Relaxed point defects in W2N3 (Cm)

Each is one defect in a periodic cell, named by the atoms that it adds and removes. Nearby atoms may have rearranged, and its site needn't be the most stable one. Unless it was free, the lattice is the bulk crystal's, which may come from another functional.

Te in place of one N atom (N47TeW32), relaxed in r2SCAN:
80
Lattice="-9.9825 0 -0.0009 1.6808 8.5913 -5.0704 1.6808 -8.5913 -5.0704" pbc="T T T"
W -1.637 0.002 -10.135
N -5.876 -1.372 -8.852
N -5.876 1.376 -8.852
N -0.788 -1.363 -8.79
N 1.746 0.002 -8.795
N -0.788 1.367 -8.79
Te -3.639 0.002 -8.224
W -4.079 -4.267 -7.453
W -4.079 4.27 -7.453
W 0.882 -4.268 -7.424
W -6.757 0.002 -7.433
W -1.251 0.002 -7.36
W 0.882 4.271 -7.424
N -4.903 -5.68 -6.336
N 0.053 -5.703 -6.298
N -7.492 -4.264 -6.275
N -2.488 -4.275 -6.268
N -4.883 -2.828 -6.29
N -7.405 -1.428 -6.25
N -7.405 1.432 -6.25
N -4.883 2.832 -6.29
N -7.492 4.267 -6.275
N -2.488 4.279 -6.268
N -4.903 5.684 -6.336
N 0.053 5.706 -6.298
N 0.092 -2.849 -6.245
N -2.294 -1.401 -6.201
N -5.011 0.002 -6.233
N 0.172 0.002 -6.157
N -2.294 1.405 -6.201
N 0.092 2.853 -6.245
W -5.84 -7.051 -5.081
W -5.799 -4.263 -5.106
W -0.814 -4.288 -5.072
W -5.799 4.266 -5.106
W -0.814 4.292 -5.072
W -5.84 7.055 -5.081
W -0.795 -7.131 -4.976
W -8.295 -5.724 -4.983
W -3.28 -5.736 -4.977
W -8.232 0.002 -4.996
W -3.249 0.002 -5.013
W -8.295 5.727 -4.983
W -3.28 5.739 -4.976
W -0.795 7.134 -4.976
W -8.249 -2.849 -4.928
W -3.253 -2.837 -4.942
W -0.736 -1.454 -4.878
W -5.741 -1.445 -4.936
W -5.741 1.448 -4.936
W -0.736 1.458 -4.877
W -3.253 2.841 -4.942
W -8.249 2.852 -4.928
N -4.989 -5.635 -3.79
N -4.989 5.639 -3.79
N 0.002 -5.661 -3.744
N -7.375 -4.306 -3.73
N -2.402 -4.308 -3.72
N 0.032 -2.96 -3.694
N -4.957 -2.94 -3.73
N -7.43 -1.383 -3.688
N -2.457 -1.374 -3.682
N -4.874 0.002 -3.701
N 0.135 0.002 -3.667
N -7.43 1.387 -3.688
N -2.456 1.377 -3.682
N -4.957 2.943 -3.73
N 0.032 2.964 -3.694
N -7.376 4.309 -3.73
N -2.402 4.312 -3.72
N 0.002 5.664 -3.745
W -8.271 0.002 -2.333
W -3.313 0.001 -2.344
N -9.163 -1.437 -1.267
N -9.163 1.44 -1.267
N -4.122 -1.439 -1.209
N -6.662 0.002 -1.198
N -1.708 0.002 -1.201
N -4.122 1.442 -1.209
W -0.041 0.002 -0.037
